Relaxed crystal structures

Pt2HgBi (P-6m2), relaxed in r2SCAN:
{"group": "P-6m2", "cell": {"a": 4.248, "c": 5.52}, "sites": [["Pt", "2g", 0, 0, 0.2462], ["Hg", "1c", "1/3", "2/3", 0], ["Bi", "1f", "2/3", "1/3", 0.5]]}

Pt2PbBi (P-6m2), relaxed in r2SCAN:
{"group": "P-6m2", "cell": {"a": 4.353, "c": 5.537}, "sites": [["Pt", "2g", 0, 0, 0.2495], ["Pb", "1c", "1/3", "2/3", 0], ["Bi", "1f", "2/3", "1/3", 0.5]]}

YPt2Pb (P63/mmc), relaxed in r2SCAN:
{"group": "P6_3/mmc", "cell": {"a": 4.633, "c": 9.061}, "sites": [["Pt", "4f", "1/3", "2/3", 0.5941], ["Y", "2c", "1/3", "2/3", 0.25], ["Pb", "2a", 0, 0, 0]]}

Pt2HgCd (P4/mmm), relaxed in r2SCAN:
{"group": "P4/mmm", "cell": {"a": 4.215, "c": 3.89}, "sites": [["Pt", "2e", 0, 0.5, 0.5], ["Cd", "1a", 0, 0, 0], ["Hg", "1c", 0.5, 0.5, 0]]}

Pt2CdZn (P4/mmm), relaxed in r2SCAN:
{"group": "P4/mmm", "cell": {"a": 2.924, "c": 7.272}, "sites": [["Pt", "2h", 0.5, 0.5, 0.2245], ["Zn", "1a", 0, 0, 0], ["Cd", "1b", 0, 0, 0.5]]}

Pt2HgZn (P4/mmm), relaxed in r2SCAN:
{"group": "P4/mmm", "cell": {"a": 2.934, "c": 7.371}, "sites": [["Pt", "2h", 0.5, 0.5, 0.2193], ["Zn", "1a", 0, 0, 0], ["Hg", "1b", 0, 0, 0.5]]}

MgPt2Hg (P4/mmm), relaxed in r2SCAN:
{"group": "P4/mmm", "cell": {"a": 4.148, "c": 3.824}, "sites": [["Pt", "2e", 0, 0.5, 0.5], ["Mg", "1a", 0, 0, 0], ["Hg", "1c", 0.5, 0.5, 0]]}

RaBaPt2 (P-6m2), relaxed in PBEsol:
{"group": "P-6m2", "cell": {"a": 5.07, "c": 5.412}, "sites": [["Pt", "2g", 0, 0, 0.2483], ["Ba", "1c", "1/3", "2/3", 0], ["Ra", "1f", "2/3", "1/3", 0.5]]}

BaSrPt2 (P-6m2), relaxed in r2SCAN:
{"group": "P-6m2", "cell": {"a": 4.965, "c": 5.442}, "sites": [["Pt", "2g", 0, 0, 0.2519], ["Ba", "1c", "1/3", "2/3", 0], ["Sr", "1f", "2/3", "1/3", 0.5]]}

RaBaPt2 (Amm2), relaxed in r2SCAN:
{"group": "Amm2", "cell": {"a": 4.662, "b": 4.469, "c": 11.764}, "sites": [["Ba", "2a", 0, 0, 0.137], ["Pt", "2a", 0, 0, 0.4317], ["Ra", "2b", 0.5, 0, 0.8579], ["Pt", "2b", 0.5, 0, 0.571]]}

SrCaPt2 (Amm2), relaxed in PBEsol:
{"group": "Amm2", "cell": {"a": 4.4, "b": 4.062, "c": 10.747}, "sites": [["Ca", "2a", 0, 0, 0.139], ["Pt", "2a", 0, 0, 0.4309], ["Sr", "2b", 0.5, 0, 0.855], ["Pt", "2b", 0.5, 0, 0.5736]]}

BaLaPt2 (P21/m), relaxed in r2SCAN:
{"group": "P2_1/m", "cell": {"a": 8.403, "b": 4.558, "c": 6.094, "beta": 109.38}, "sites": [["La", "2e", 0.0657, 0.25, 0.2742], ["Ba", "2e", 0.5689, 0.25, 0.2702], ["Pt", "2e", 0.1767, 0.25, 0.8119], ["Pt", "2e", 0.7414, 0.25, 0.8443]]}

RaAcPt2 (P21/m), relaxed in r2SCAN:
{"group": "P2_1/m", "cell": {"a": 8.646, "b": 4.665, "c": 6.266, "beta": 109.28}, "sites": [["Ac", "2e", 0.0673, 0.25, 0.2729], ["Ra", "2e", 0.5688, 0.25, 0.2709], ["Pt", "2e", 0.1797, 0.25, 0.8132], ["Pt", "2e", 0.7384, 0.25, 0.8478]]}

RaAcPt2 (R-3m), relaxed in r2SCAN:
{"group": "R-3m", "cell": {"a": 4.462, "c": 22.371}, "sites": [["Ra", "3a", 0, 0, 0], ["Ac", "3b", 0, 0, 0.5], ["Pt", "6c", 0, 0, 0.2416]]}

RaAcPt2 (Pmn21), relaxed in r2SCAN:
{"group": "Pmn2_1", "cell": {"a": 4.632, "b": 8.274, "c": 6.215}, "sites": [["Ac", "2a", 0, 0.9318, 0.135], ["Ra", "2a", 0, 0.4308, 0.3486], ["Pt", "2a", 0, 0.8209, 0.6421], ["Pt", "2a", 0, 0.2648, 0.8472]]}

RaAcPt2 (I41/amd), relaxed in r2SCAN:
{"group": "I4_1/amd", "origin": 1, "cell": {"a": 6.356, "c": 12.715}, "sites": [["Ac", "4a", 0, 0, 0], ["Ra", "4b", 0, 0, 0.5], ["Pt", "8e", 0, 0, 0.2356]]}
